Relaxed structures: Pnma SnS(100) on Pm-3m BaSnO3(110)

4 cells of SnS(100) on 3 of BaSnO3(110), with [010] along [001]; the film is strained by +4.1% and −1.2% in the plane and −0.7% along its normal. The learned potential PET-MAD placed the film on the substrate, for up to three pairs of terminations. DFT then relaxed up to 6 Å on each side of the interface, with the rest of the substrate held and the rest of the film rigid, and the same atoms of each slab alone.

The interface (21 Ba, 63 O, 32 S and 53 Sn atoms), relaxed in r2SCAN+rVV10:
169
Lattice="4.1233 0 0 0 17.4936 0 0 0 56" pbc="T T F"
O 2.063 4.47 7.34
O 2.063 10.302 7.34
O 2.063 16.133 7.34
Ba 0.001 5.684 8.349
Ba 0.001 11.515 8.349
Ba 0.001 17.346 8.349
O 0.001 2.621 8.492
O 0.001 8.452 8.492
O 0.001 14.284 8.492
Sn 2.063 2.974 8.59
Sn 2.063 8.805 8.59
Sn 2.063 14.636 8.59
O 2.062 1.304 9.788
O 2.062 7.136 9.788
O 2.062 12.967 9.788
O 2.058 4.23 10.161
O 2.058 10.061 10.161
O 2.058 15.892 10.161
O 4.123 0.017 11.42
Sn 2.061 5.826 11.424
O 4.123 5.848 11.42
Sn 2.061 11.657 11.424
O 4.123 11.679 11.42
Sn 2.061 17.488 11.424
Ba 4.121 2.889 11.47
Ba 4.121 8.72 11.47
Ba 4.121 14.551 11.47
O 2.062 1.458 12.893
O 2.062 4.373 12.893
O 2.062 7.289 12.893
O 2.062 10.205 12.893
O 2.062 13.12 12.893
O 2.062 16.036 12.893
Ba 0 0 14.35
O 0 2.916 14.35
Sn 2.062 2.916 14.35
Ba 0 5.831 14.35
O 0 8.747 14.35
Sn 2.062 8.747 14.35
Ba 0 11.662 14.35
O 0 14.578 14.35
Sn 2.062 14.578 14.35
O 2.062 1.458 15.808
O 2.062 4.373 15.808
O 2.062 7.289 15.808
O 2.062 10.205 15.808
O 2.062 13.12 15.808
O 2.062 16.036 15.808
O 0 0 17.266
Sn 2.062 0 17.266
Ba 0 2.916 17.266
O 0 5.831 17.266
Sn 2.062 5.831 17.266
Ba 0 8.747 17.266
O 0 11.662 17.266
Sn 2.062 11.662 17.266
Ba 0 14.578 17.266
O 2.062 1.458 18.724
O 2.062 4.373 18.724
O 2.062 7.289 18.724
O 2.062 10.205 18.724
O 2.062 13.12 18.724
O 2.062 16.036 18.724
Ba 0 0 20.182
O 0 2.916 20.182
Sn 2.062 2.916 20.182
Ba 0 5.831 20.182
O 0 8.747 20.182
Sn 2.062 8.747 20.182
Ba 0 11.662 20.182
O 0 14.578 20.182
Sn 2.062 14.578 20.182
O 2.062 1.458 21.639
O 2.062 4.373 21.639
O 2.062 7.289 21.639
O 2.062 10.205 21.639
O 2.062 13.12 21.639
O 2.062 16.036 21.639
O 0.003 0.021 23.134
Ba 4.116 2.909 23.062
Sn 2.06 5.847 23.102
O 4.121 5.808 23.131
Ba 0.002 8.727 23.127
O 0.006 11.643 23.083
Sn 2.067 11.644 23.069
Ba 0.009 14.547 23.102
Sn 2.065 17.476 23.106
O 2.044 4.345 24.535
O 2.066 10.121 24.473
O 2.077 13.077 24.537
O 2.071 16.024 24.573
O 2.057 1.387 24.687
O 2.066 7.184 24.676
Ba 0.009 11.682 25.843
Sn 2.031 2.975 25.974
Ba 0.013 5.895 26.017
Ba 0.023 17.444 26.041
O 4.099 2.772 26.078
O 0.005 8.639 26.122
Sn 2.066 8.899 26.133
O 0.029 14.439 26.071
Sn 2.09 14.606 26.075
O 2.066 10.71 27.182
O 2.146 16.27 27.383
O 2.057 4.36 27.46
Sn 2.05 11.834 28.946
S 0.852 0.992 29.15
Sn 3.212 3.702 29.073
Sn 2.111 8.039 29.239
Sn 1.989 16.29 29.387
S 4.079 6.284 29.452
S 4.091 10.27 29.612
S 4.117 14.756 29.583
S 2.021 4.051 31.462
Sn 0.43 1.22 31.725
S 2.048 8.265 31.834
S 2.358 16.948 31.826
S 2.088 12.525 31.877
Sn 4.092 5.656 32.071
Sn 4.113 9.982 32.208
Sn 0.026 14.126 32.263
Sn 2.101 2.289 34.752
Sn 2.101 6.662 34.752
Sn 2.101 11.036 34.752
Sn 2.101 15.409 34.752
S 0.034 3.961 35.088
S 0.034 8.335 35.088
S 0.034 12.708 35.088
S 0.034 17.081 35.088
S 2.097 1.771 37.326
S 2.097 6.144 37.326
S 2.097 10.518 37.326
S 2.097 14.891 37.326
Sn 0.036 0.097 37.662
Sn 0.036 4.471 37.662
Sn 0.036 8.844 37.662
Sn 0.036 13.217 37.662
Sn 2.093 3.384 40.295
Sn 2.093 7.757 40.295
Sn 2.093 12.131 40.295
Sn 2.093 16.504 40.295
S 0.036 1.712 40.638
S 0.036 6.086 40.638
S 0.036 10.459 40.638
S 0.036 14.832 40.638
S 2.096 3.903 42.865
S 2.096 8.277 42.865
S 2.096 12.65 42.865
S 2.096 17.024 42.865
Sn 0.034 1.202 43.21
Sn 0.034 5.575 43.21
Sn 0.034 9.948 43.21
Sn 0.034 14.322 43.21
Sn 2.093 2.217 45.895
Sn 2.093 6.591 45.895
Sn 2.093 10.964 45.895
Sn 2.093 15.338 45.895
S 0.031 3.912 46.219
S 0.031 8.286 46.219
S 0.031 12.659 46.219
S 0.031 17.032 46.219
S 2.097 1.718 48.435
S 2.097 6.091 48.435
S 2.097 10.465 48.435
S 2.097 14.838 48.435
Sn 0.034 0.003 48.766
Sn 0.034 4.376 48.766
Sn 0.034 8.75 48.766
Sn 0.034 13.123 48.766

The strained slab of Pnma SnS(100) alone (32 S and 32 Sn atoms), relaxed in r2SCAN+rVV10:
64
Lattice="4.1233 0 0 0 17.4936 0 0 0 33.6" pbc="T T F"
Sn 2.129 3.399 7.027
Sn 2.128 7.773 7.029
Sn 2.128 12.147 7.03
Sn 2.128 16.522 7.027
S 0.067 1.694 7.36
S 0.067 6.068 7.361
S 0.067 10.443 7.362
S 0.067 14.817 7.361
S 2.128 3.876 9.561
S 2.128 8.25 9.563
S 2.128 12.623 9.564
S 2.128 16.997 9.561
Sn 0.067 1.203 9.906
Sn 0.067 5.576 9.907
Sn 0.067 9.95 9.908
Sn 0.067 14.323 9.906
Sn 2.135 2.22 12.578
Sn 2.135 6.594 12.578
Sn 2.135 10.967 12.578
Sn 2.135 15.341 12.578
S 0.069 3.893 12.913
S 0.069 8.266 12.913
S 0.069 12.64 12.913
S 0.069 17.013 12.913
S 2.132 1.703 15.151
S 2.132 6.076 15.151
S 2.132 10.45 15.151
S 2.132 14.823 15.151
Sn 0.071 0.029 15.487
Sn 0.071 4.402 15.487
Sn 0.071 8.776 15.487
Sn 0.071 13.149 15.487
Sn 2.127 3.316 18.121
Sn 2.127 7.689 18.121
Sn 2.127 12.062 18.121
Sn 2.127 16.436 18.121
S 0.07 1.644 18.463
S 0.07 6.018 18.463
S 0.07 10.391 18.463
S 0.07 14.764 18.463
S 2.131 3.835 20.691
S 2.131 8.209 20.691
S 2.131 12.582 20.691
S 2.131 16.955 20.691
Sn 0.069 1.133 21.035
Sn 0.069 5.507 21.035
Sn 0.069 9.88 21.035
Sn 0.069 14.254 21.035
Sn 2.128 2.149 23.721
Sn 2.128 6.523 23.721
Sn 2.128 10.896 23.721
Sn 2.128 15.27 23.721
S 0.065 3.844 24.044
S 0.065 8.217 24.044
S 0.065 12.591 24.044
S 0.065 16.964 24.044
S 2.132 1.65 26.26
S 2.132 6.023 26.26
S 2.132 10.397 26.26
S 2.132 14.77 26.26
Sn 0.069 4.308 26.591
Sn 0.069 8.681 26.591
Sn 0.069 13.055 26.591
Sn 0.069 17.428 26.591
